Relaxed structures: In0.5Al0.5As/In0.0625Al0.9375As on InP(110)

Each layer is strained to the substrate's lattice, and an alloy is one quasirandom cell.

A superlattice of the two layers (Al46As64In18), relaxed in r2SCAN:
128
Lattice="8.3226 0 0 0 11.77 0 0 0 32.3848" pbc="T T T"
As 2.182 10.27 0.936
As 2.082 4.322 0.958
As 6.24 4.285 0.973
In 4.178 5.895 1.025
In 8.305 5.892 0.982
Al 4.175 11.713 1.01
In 8.301 11.714 1.039
As 6.133 10.194 1.051
As 4.161 1.208 3.133
In 2.122 2.859 3.128
As 8.221 7.445 3.09
Al 6.211 8.85 3.143
In 6.204 2.855 3.174
As 4.273 7.334 3.229
In 2.118 8.854 3.156
As 0.004 1.334 3.257
As 2.187 4.506 5.166
Al 4.192 5.914 5.23
In 8.285 5.912 5.213
As 6.242 10.263 5.196
Al 4.192 11.681 5.231
Al 8.29 11.69 5.239
As 6.126 4.393 5.313
As 2.079 10.378 5.313
As 8.215 1.446 7.155
In 2.117 2.864 7.211
Al 6.208 2.864 7.238
As 4.162 7.441 7.162
Al 6.212 8.843 7.234
Al 2.112 8.851 7.238
As 4.274 1.331 7.262
As 0.001 7.551 7.263
As 6.238 4.271 9.241
As 2.186 10.269 9.233
As 2.078 4.383 9.332
In 4.194 5.909 9.315
In 8.284 5.909 9.311
As 6.128 10.16 9.33
Al 4.192 11.679 9.298
In 8.287 11.683 9.294
As 4.162 1.2 11.406
In 2.119 2.848 11.441
In 6.207 2.847 11.448
As 8.216 7.454 11.424
Al 6.212 8.853 11.438
As 0.002 1.313 11.509
As 4.276 7.347 11.526
In 2.115 8.859 11.457
As 2.186 4.518 13.455
Al 4.191 5.919 13.52
In 8.284 5.917 13.538
As 6.242 10.253 13.494
Al 4.191 11.684 13.516
Al 8.29 11.696 13.516
As 6.124 4.399 13.574
As 2.078 10.363 13.633
As 8.217 1.507 15.393
As 4.268 1.384 15.515
In 2.115 2.931 15.529
Al 6.207 2.936 15.54
As 4.161 7.364 15.522
Al 6.212 8.807 15.523
Al 2.112 8.815 15.558
As 0 7.475 15.658
As 6.241 4.454 17.519
Al 4.174 5.906 17.536
As 6.136 10.229 17.538
As 2.189 10.26 17.548
Al 4.179 11.748 17.546
In 8.31 11.736 17.513
As 2.08 4.533 17.628
Al 8.308 5.915 17.573
As 4.162 1.524 19.5
Al 2.093 2.982 19.549
Al 6.232 2.978 19.517
As 4.167 7.382 19.53
As 8.318 7.406 19.548
Al 2.097 8.813 19.539
Al 6.228 8.811 19.546
As 0.002 1.599 19.575
Al 0.001 0.028 21.48
Al 4.161 0.019 21.485
As 2.091 4.477 21.516
As 6.233 4.476 21.489
Al 0 5.896 21.508
Al 4.162 5.886 21.489
As 2.079 10.352 21.49
As 6.244 10.357 21.492
As 0.001 1.599 23.379
As 4.163 7.381 23.448
Al 2.098 8.817 23.446
As 4.162 1.515 23.472
Al 2.095 2.972 23.472
Al 6.229 2.973 23.455
As 0 7.407 23.47
Al 6.226 8.82 23.451
As 6.241 4.463 25.442
Al -0.001 5.897 25.437
Al 4.163 5.894 25.435
As 2.185 10.258 25.443
Al 4.163 0.01 25.453
As 2.082 4.465 25.452
As 6.139 10.256 25.455
In 0 11.76 25.453
As 4.162 1.529 27.429
Al 2.095 2.984 27.442
Al 6.229 2.986 27.438
As 0 7.394 27.409
As 4.162 7.367 27.428
Al 2.098 8.806 27.431
Al 6.225 8.806 27.449
As 0 1.613 27.52
Al 0 0.019 29.398
Al 4.162 0.011 29.398
As 2.09 4.468 29.422
As 6.233 4.472 29.421
Al 0.001 5.896 29.385
Al 4.161 5.883 29.398
As 2.08 10.366 29.364
As 6.243 10.365 29.394
As 8.32 1.542 31.328
Al 6.23 2.902 31.345
As 0 7.487 31.272
As 4.163 7.46 31.285
Al 2.096 8.853 31.32
As 4.167 1.466 31.41
Al 2.095 2.907 31.353
Al 6.228 8.853 31.359
